Relaxed point defects in Al5C3N (P63mc)

Each is one defect in a periodic cell, named by the atoms that it adds and removes. Nearby atoms may have rearranged, and its site needn't be the most stable one. Unless it was free, the lattice is the bulk crystal's, which may come from another functional.

One C vacancy (Al70C41N14, charge -2), relaxed in r2SCAN:
125
Lattice="-6.5786 -5.6972 0 -8.2232 2.8486 0 -1.6446 2.8486 -21.683" pbc="T T T"
Al -11.52 -0.951 -19.879
Al -13.163 1.892 -19.874
Al -9.878 1.898 -19.883
Al -6.583 1.895 -19.88
Al -8.231 -0.952 -19.833
Al -3.295 1.896 -19.821
Al -8.23 4.742 -19.831
C -8.226 -2.851 -19.564
C -13.159 -0.004 -19.592
C -9.879 0.001 -19.6
C -6.578 -0.003 -19.598
C -11.521 2.838 -19.595
C -8.23 2.835 -19.599
C -4.945 2.85 -19.599
Al -8.233 -2.853 -17.567
Al -13.156 -0.018 -17.621
Al -9.881 0.019 -17.636
Al -6.583 0.001 -17.631
Al -11.539 2.84 -17.624
Al -8.222 2.827 -17.635
Al -4.945 2.84 -17.63
N -14.764 -0.99 -17.061
N -8.239 -0.885 -17.068
N -3.343 1.87 -17.083
N -11.51 -0.951 -17.012
N -13.176 1.88 -17.009
N -9.885 1.911 -17.009
N -6.576 1.891 -17.023
Al -14.991 -1.027 -15.192
Al -8.35 -1.043 -15.196
Al -6.548 1.844 -15.165
Al -3.028 2.02 -15.222
Al -11.508 -0.958 -15.15
Al -4.996 -0.984 -15.14
Al -9.893 1.942 -15.141
C -13.239 -0.005 -14.261
C -6.575 -0.032 -14.263
C -4.859 2.843 -14.252
C -3.303 0.014 -14.238
C -9.952 0.092 -14.237
C -8.151 2.739 -14.25
Al -6.731 -1.974 -13.174
Al -13.2 -1.887 -13.228
Al -9.762 -1.809 -13.186
Al -8.198 0.906 -13.237
Al -11.523 1.001 -13.195
Al -4.831 0.996 -13.241
Al -9.751 3.845 -13.173
C -13.16 -1.899 -11.315
C -9.875 -1.883 -11.27
C -6.563 -1.893 -11.258
C -8.21 0.936 -11.316
C -1.631 0.922 -11.257
C -11.512 0.951 -11.289
C -4.915 0.96 -11.32
Al -8.222 -2.854 -10.956
Al -13.153 -0.002 -10.927
Al -9.863 0.015 -10.917
Al -6.556 0.006 -10.945
Al -3.285 0 -10.92
Al -8.21 2.829 -10.917
Al -4.936 2.857 -10.942
Al -13.153 -1.899 -9.094
Al -9.863 -1.899 -9.112
Al -6.578 -1.899 -9.117
Al -8.21 0.939 -9.094
Al -1.636 0.945 -9.109
Al -11.514 0.95 -9.095
Al -4.928 0.955 -9.1
C -8.222 -2.851 -8.764
C -11.511 -2.846 -8.764
C -13.156 -0.003 -8.759
C -9.864 0.005 -8.762
C -6.567 0.002 -8.761
C -3.288 0.002 -8.759
C -8.214 2.84 -8.762
Al -8.22 -2.851 -6.833
Al -4.934 -2.85 -6.826
Al -11.509 -2.85 -6.828
Al -9.865 -0.002 -6.827
Al -6.572 -0.003 -6.827
Al -3.286 0.001 -6.826
Al -8.218 2.844 -6.827
N -13.153 -1.904 -6.16
N -9.865 -1.903 -6.161
N -6.575 -1.903 -6.159
N -11.509 0.945 -6.161
N -8.219 0.944 -6.161
N -4.929 0.947 -6.158
N -1.639 0.943 -6.161
Al -13.159 -1.906 -4.324
Al -9.87 -1.907 -4.325
Al -6.581 -1.907 -4.323
Al -3.29 -1.907 -4.324
Al -8.224 0.94 -4.325
Al -4.936 0.943 -4.322
Al -1.646 0.942 -4.325
C -11.515 -2.852 -3.395
C -8.226 -2.854 -3.395
C -4.936 -2.852 -3.395
C -9.869 -0.005 -3.396
C -6.58 -0.004 -3.394
C -3.291 -0.005 -3.396
C -8.225 2.843 -3.398
Al -9.871 -3.799 -2.325
Al -6.581 -3.802 -2.323
Al -11.516 -0.95 -2.326
Al -8.227 -0.948 -2.325
Al -4.936 -0.949 -2.324
Al -1.644 -0.948 -2.324
Al -6.585 1.902 -2.322
C -9.876 -3.802 -0.442
C -6.587 -3.805 -0.441
C -11.521 -0.954 -0.443
C -8.232 -0.951 -0.442
C -4.94 -0.953 -0.44
C -1.648 -0.951 -0.442
C -6.59 1.897 -0.439
Al -11.524 -2.856 -0.024
Al -8.227 -2.855 -0.027
Al -4.944 -2.857 -0.025
Al -9.877 0.002 -0.024
Al -6.584 0 -0.026
Al -3.288 -0.007 -0.024
Al -0.007 -0.005 -0.002

One interstitial C atom (Al70C43N14, charge +3, atomic moments summing to 0.5 μB), loosely relaxed in r2SCAN:
127
Lattice="-6.5786 -5.6972 0 -8.2232 2.8486 0 -1.6446 2.8486 -21.683" pbc="T T T"
Al -8.411 -0.851 -20.058
Al -12.986 2.01 -20.06
Al -8.214 4.535 -20.065
Al -11.674 -0.922 -19.918
Al -6.523 1.755 -19.916
Al -9.869 1.899 -19.918
Al -3.188 2.019 -19.916
C -10.022 0.015 -19.612
C -8.159 2.709 -19.61
C -4.929 2.849 -19.604
C -11.427 2.969 -19.614
C -7.933 -2.695 -19.536
C -6.595 -0.325 -19.54
C -13.444 0.171 -19.535
C -14.81 0.938 -19.378
Al -9.902 0.006 -17.619
Al -8.211 2.821 -17.616
Al -4.935 2.849 -17.62
Al -11.497 2.873 -17.619
Al -8.189 -2.83 -17.497
Al -13.194 0.022 -17.498
Al -6.585 -0.038 -17.504
N -14.802 -0.974 -16.995
N -11.543 -0.944 -17.037
N -8.252 -0.935 -16.999
N -13.14 1.916 -16.998
N -9.871 1.902 -17.034
N -6.57 1.877 -17.036
N -3.274 1.924 -17.036
Al -11.516 -0.946 -15.161
Al -9.869 1.905 -15.165
Al -6.575 1.901 -15.159
Al -3.288 1.91 -15.159
Al -14.801 -0.965 -15.131
Al -8.242 -0.932 -15.134
Al -4.915 -0.934 -15.134
C -8.224 -2.844 -14.277
C -13.155 0.001 -14.277
C -9.879 0.006 -14.27
C -6.578 0.004 -14.278
C -3.282 0.011 -14.271
C -8.221 2.841 -14.27
C -4.934 2.851 -14.281
Al -13.151 -1.907 -13.174
Al -9.873 -1.903 -13.176
Al -6.577 -1.9 -13.181
Al -11.503 0.941 -13.173
Al -8.222 0.96 -13.174
Al -4.932 0.954 -13.175
Al -9.878 3.792 -13.174
C -13.153 -1.899 -11.299
C -9.865 -1.898 -11.301
C -6.575 -1.898 -11.304
C -11.509 0.95 -11.298
C -8.22 0.951 -11.299
C -4.931 0.951 -11.3
C -1.641 0.951 -11.299
Al -8.22 -2.846 -10.905
Al -13.155 0.002 -10.904
Al -9.865 0.002 -10.903
Al -6.576 0.002 -10.905
Al -3.287 0.002 -10.902
Al -8.221 2.851 -10.903
Al -4.931 2.851 -10.9
Al -13.155 -1.898 -9.082
Al -9.866 -1.899 -9.081
Al -6.577 -1.898 -9.08
Al -11.51 0.949 -9.081
Al -8.221 0.95 -9.082
Al -4.932 0.951 -9.08
Al -1.642 0.95 -9.082
C -11.512 -2.847 -8.772
C -8.222 -2.847 -8.773
C -13.157 0.001 -8.773
C -9.866 0.001 -8.773
C -6.578 0.001 -8.774
C -3.288 0.001 -8.775
C -8.221 2.851 -8.773
Al -11.513 -2.847 -6.84
Al -8.219 -2.848 -6.842
Al -4.931 -2.849 -6.841
Al -9.866 0.001 -6.842
Al -6.575 0.002 -6.842
Al -3.287 0 -6.845
Al -8.219 2.851 -6.841
N -13.154 -1.9 -6.162
N -9.865 -1.902 -6.171
N -6.573 -1.901 -6.169
N -11.51 0.949 -6.17
N -8.219 0.949 -6.17
N -4.928 0.95 -6.171
N -1.641 0.946 -6.172
Al -9.867 -1.916 -4.354
Al -6.57 -1.897 -4.353
Al -3.282 -1.9 -4.355
Al -8.234 0.948 -4.353
Al -4.932 0.938 -4.355
Al -1.653 0.948 -4.356
Al -13.158 -1.903 -4.34
C -8.234 -2.855 -3.376
C -4.933 -2.853 -3.357
C -11.518 -2.847 -3.357
C -9.867 0.009 -3.376
C -6.569 -0.006 -3.376
C -3.29 -0.001 -3.372
C -8.223 2.851 -3.357
Al -9.891 -3.813 -2.37
Al -6.616 -3.776 -2.391
Al -4.906 -0.957 -2.368
Al -11.479 -0.923 -2.391
Al -8.223 -0.949 -2.393
Al -1.651 -0.921 -2.368
Al -6.579 1.861 -2.394
C -6.631 -3.772 -0.456
C -8.224 -0.951 -0.492
C -11.47 -0.922 -0.456
C -6.582 1.845 -0.458
C -9.943 -3.807 -0.443
C -4.89 -1.005 -0.442
C -1.62 -0.885 -0.442
Al -4.939 -2.895 -0.223
Al -14.765 -2.828 -0.233
Al -11.554 -2.825 -0.235
Al -8.333 -2.824 -0.128
Al -6.548 -0.109 -0.133
Al -9.793 0.077 -0.13
Al -3.289 -0.001 -0.045
